Relaxed point defects in Pd15As2 (R-3)

Each is one defect in a periodic cell, named by the atoms that it adds and removes. Nearby atoms may have rearranged, and its site needn't be the most stable one. Unless it was free, the lattice is the bulk crystal's, which may come from another functional.

One interstitial C atom (As8CPd60), relaxed in r2SCAN with the lattice free:
69
Lattice="7.0826 4.043 -5.5886 7.1903 -4.4306 5.4372 0.2764 -8.8745 -5.8247" pbc="T T T"
Pd 8.603 -6.328 -9.258
Pd 5.416 -4.989 -9.257
Pd 7.985 -3.073 -9.272
As 7.311 -4.854 -7.81
Pd 10.957 -6.856 -7.354
Pd 3.802 -6.601 -7.102
Pd 7.205 -0.118 -7.126
Pd 8.265 -6.583 -6.508
Pd 8.218 -3.104 -6.438
Pd 5.461 -4.456 -6.336
Pd 7.407 -9.008 -5.92
Pd 10.832 -2.668 -5.787
Pd 12.81 -7.171 -5.38
Pd 10.034 -8.532 -5.276
Pd 5.726 -6.965 -5.235
Pd 10.012 -5.098 -5.199
Pd 9.145 -0.572 -5.229
Pd 2.892 -8.399 -5.124
Pd 2.856 -4.858 -5.1
Pd 6.311 -1.912 -5.077
Pd 6.229 1.665 -5.062
Pd 7.333 -4.806 -4.375
As 10.977 -6.809 -3.89
As 7.286 -0.078 -3.863
Pd 8.612 -10.476 -3.786
Pd 5.424 -9.285 -3.762
Pd 8.059 -7.329 -3.771
As 3.827 -6.611 -3.819
Pd 12.068 -4.047 -3.584
Pd 8.926 -2.802 -3.602
Pd 11.409 -0.977 -3.616
Pd 4.169 -0.931 -3.56
Pd 4.961 -3.848 -3.536
Pd 1.726 -2.601 -3.54
Pd 12.864 -6.608 -2.46
Pd 10.256 -8.575 -2.439
Pd 5.733 -6.428 -2.385
Pd 9.648 -5.38 -2.44
C 3.894 0.726 -2.426
As 7.305 -9.087 -2.317
Pd 3.119 -8.378 -2.338
Pd 2.516 -5.177 -2.346
Pd 6.611 -1.779 -2.29
Pd 9.078 0.018 -2.28
Pd 5.892 1.242 -2.272
As 10.753 -2.698 -2.07
As 3.511 -2.727 -1.957
Pd 7.276 -4.336 -1.651
Pd 8.279 -10.775 -0.974
Pd 8.273 -7.374 -0.944
Pd 5.479 -8.713 -0.833
Pd 11.739 -4.431 -0.807
Pd 11.661 -0.864 -0.805
Pd 4.442 -0.701 -0.819
Pd 4.689 -4.315 -0.719
Pd 8.898 -2.204 -0.664
Pd 1.717 -2.024 -0.582
Pd 7.469 -13.236 -0.379
Pd 10.884 -6.883 -0.332
Pd 9.111 -4.81 0.275
Pd 6.378 -6.217 0.448
Pd 6.281 -2.555 0.413
Pd 7.344 -9.049 1.141
Pd 10.77 -2.686 1.327
Pd 3.636 -2.475 1.3
As 7.224 -4.334 1.645
Pd 5.977 -2.977 3.217
Pd 6.647 -6.026 3.263
Pd 9.065 -4.174 3.284
